Relaxed crystal structures

Mg3WO6 (P21/c), relaxed in r2SCAN+U:
{"group": "P2_1/n", "cell": {"a": 5.1, "b": 5.297, "c": 7.564, "beta": 90.3}, "sites": [["Mg", "4e", 0.9924, 0.052, 0.2642], ["Mg", "2b", 0.5, 0, 0], ["W", "2c", 0, 0.5, 0], ["O", "4e", 0.129, 0.425, 0.236], ["O", "4e", 0.6859, 0.3237, 0.054], ["O", "4e", 0.1667, 0.1979, 0.9167]]}

Mg3WO6 (Pc), relaxed in r2SCAN+U:
{"group": "Pn", "cell": {"a": 5.125, "b": 5.292, "c": 7.529, "beta": 90.1}, "sites": [["Mg", "2a", 0.9924, 0.7949, 0.2842], ["Mg", "2a", 0.0047, 0.7066, 0.7768], ["Mg", "2a", 0.4947, 0.766, 0.0141], ["W", "2a", -0.0019, 0.2722, 0.0063], ["O", "2a", 0.1234, 0.1817, 0.2357], ["O", "2a", 0.8649, 0.3256, 0.7628], ["O", "2a", 0.6706, 0.116, 0.0527], ["O", "2a", 0.291, 0.467, 0.9274], ["O", "2a", 0.1829, 0.9861, 0.9142], ["O", "2a", 0.851, 0.5959, 0.0658]]}

Mg4WO5 (I4/m), relaxed in r2SCAN+U:
{"group": "I4/m", "cell": {"a": 6.809, "c": 4.251}, "sites": [["W", "2a", 0, 0, 0], ["Mg", "8h", 0.193, 0.3917, 0], ["O", "2b", 0, 0, 0.5], ["O", "8h", 0.3159, 0.1104, 0]]}

Mg3WO6 (P21/c), relaxed in r2SCAN+U:
{"group": "P2_1/c", "cell": {"a": 4.897, "b": 7.291, "c": 5.794, "beta": 106.72}, "sites": [["W", "2a", 0, 0, 0], ["Mg", "2c", 0, 0, 0.5], ["Mg", "4e", 0.5115, 0.2796, 0.1351], ["O", "4e", 0.8158, 0.2402, 0.9621], ["O", "4e", 0.2724, 0.0663, 0.3024], ["O", "4e", 0.2549, 0.0804, 0.8289]]}

Mg3WO6 (Pc), relaxed in r2SCAN+U:
{"group": "Pc", "cell": {"a": 4.962, "b": 7.344, "c": 5.854, "beta": 107.01}, "sites": [["W", "2a", 0, 0.7577, 0], ["Mg", "2a", -0.0327, 0.7393, 0.4833], ["Mg", "2a", 0.5118, 0.056, 0.1197], ["Mg", "2a", 0.4554, 0.5525, 0.8441], ["O", "2a", 0.8065, 0.9926, 0.9436], ["O", "2a", 0.1725, 0.5134, 0.0282], ["O", "2a", 0.2492, 0.8316, 0.2882], ["O", "2a", 0.7169, 0.6918, 0.6906], ["O", "2a", 0.2461, 0.8128, 0.8074], ["O", "2a", 0.7388, 0.669, 0.1479]]}

Mg3WO5 (C2/m), relaxed in r2SCAN+U:
{"group": "C2/m", "cell": {"a": 21.813, "b": 3.016, "c": 6.02, "beta": 97.62}, "sites": [["Mg", "2a", 0, 0, 0], ["Mg", "2c", 0, 0, 0.5], ["Mg", "4i", 0.2014, 0, 0.12], ["Mg", "4i", 0.1983, 0, 0.5735], ["W", "4i", 0.6026, 0, 0.8044], ["O", "4i", 0.5071, 0, 0.7519], ["O", "4i", 0.1007, 0, 0.0279], ["O", "4i", 0.1009, 0, 0.576], ["O", "4i", 0.6992, 0, 0.8581], ["O", "4i", 0.7071, 0, 0.3492]]}

Mg3WO5 (P-1), no spin, relaxed in r2SCAN+U:
{"group": "P-1", "cell": {"a": 10.875, "b": 5.808, "c": 6.161, "alpha": 90, "beta": 98.33, "gamma": 82.32}, "sites": [["Mg", "1a", 0, 0, 0], ["Mg", "1c", 0, 0.5, 0], ["Mg", "1b", 0, 0, 0.5], ["Mg", "1g", 0, 0.5, 0.5], ["Mg", "2i", 0.4043, 0.8988, 0.1237], ["Mg", "2i", 0.3905, 0.4024, 0.1182], ["Mg", "2i", 0.3965, 0.8983, 0.5621], ["Mg", "2i", 0.3897, 0.4046, 0.5678], ["W", "2i", 0.2047, 0.1621, 0.8032], ["W", "2i", 0.2049, 0.7358, 0.8037], ["O", "2i", 0.0178, 0.2407, 0.7535], ["O", "2i", 0.0179, 0.7503, 0.754], ["O", "2i", 0.2002, 0.9502, 0.0625], ["O", "2i", 0.1992, 0.4501, 0.0131], ["O", "2i", 0.2018, 0.9491, 0.5408], ["O", "2i", 0.2013, 0.45, 0.5903], ["O", "2i", 0.3933, 0.1469, 0.8558], ["O", "2i", 0.3926, 0.6565, 0.856], ["O", "2i", 0.4151, 0.1477, 0.3475], ["O", "2i", 0.4178, 0.6437, 0.3449]]}

Mg4WO5 (R-3m), relaxed in r2SCAN+U:
{"group": "R-3m", "cell": {"a": 2.916, "c": 38.445}, "sites": [["W", "3a", 0, 0, 0], ["Mg", "6c", 0, 0, 0.1984], ["Mg", "6c", 0, 0, 0.4046], ["O", "6c", 0, 0, 0.1031], ["O", "6c", 0, 0, 0.2925], ["O", "3b", 0, 0, 0.5]]}

Mg3WO6 (R3), relaxed in r2SCAN+U:
{"group": "R3", "cell": {"a": 5.13, "c": 13.832}, "sites": [["W", "3a", 0, 0, 0.158], ["Mg", "3a", 0, 0, 0.3621], ["Mg", "3a", 0, 0, 0.6501], ["Mg", "3a", 0, 0, 0.8638], ["O", "9b", 0.2877, -0.0075, 0.2513], ["O", "9b", 0.3344, 0.3006, 0.0909]]}
